Relaxed structures: Pm-3m VTc(110) on Im-3m V(110)

1 cell of VTc(110) on 2 of V(110), with [001] along [001]; the film is strained by −0.8% and −0.8% in the plane and +0.8% along its normal. The learned potential PET-MAD placed the film on the substrate, for up to three pairs of terminations. DFT then relaxed up to 6 Å on each side of the interface, with the rest of the substrate held and the rest of the film rigid, and the same atoms of each slab alone.

The interface (6 Tc and 18 V atoms), relaxed in r2SCAN+rVV10:
24
Lattice="1.7199 2.4322 0 -3.4397 2.4322 0 0 0 36" pbc="T T F"
V -2.577 3.636 6.504
V 0.002 3.636 6.504
V -0.859 2.423 8.47
V -1.719 4.855 8.47
V -2.58 3.647 10.604
V -0.001 3.647 10.604
V -0.861 2.431 12.705
V 1.719 2.431 12.684
V 0.859 1.214 14.767
V -0.001 3.647 14.753
V -0.861 2.429 16.824
V -1.721 4.862 16.876
Tc -2.581 3.645 18.955
V -0.001 3.645 18.985
Tc -0.861 2.428 21.092
V -1.721 4.861 21.102
Tc -2.581 3.644 23.217
V -0.002 3.645 23.223
V 1.718 2.429 25.348
Tc -0.861 2.428 25.355
Tc -2.581 3.645 27.459
V 0 3.648 27.476
Tc -0.861 2.426 29.498
V -1.722 4.86 29.53

The strained slab of Pm-3m VTc(110) alone (6 Tc and 6 V atoms), relaxed in r2SCAN+rVV10:
12
Lattice="1.7199 2.4322 0 -3.4397 2.4322 0 0 0 24" pbc="T T F"
Tc -2.582 3.643 6.734
V -0.002 3.643 6.76
Tc -0.862 2.426 8.795
V -1.722 4.859 8.784
Tc -2.582 3.642 10.919
V -0.002 3.643 10.925
Tc -0.862 2.426 13.059
V -1.723 4.859 13.051
Tc -2.582 3.643 15.162
V -0.001 3.646 15.18
Tc -0.862 2.424 17.201
V -1.723 4.858 17.234
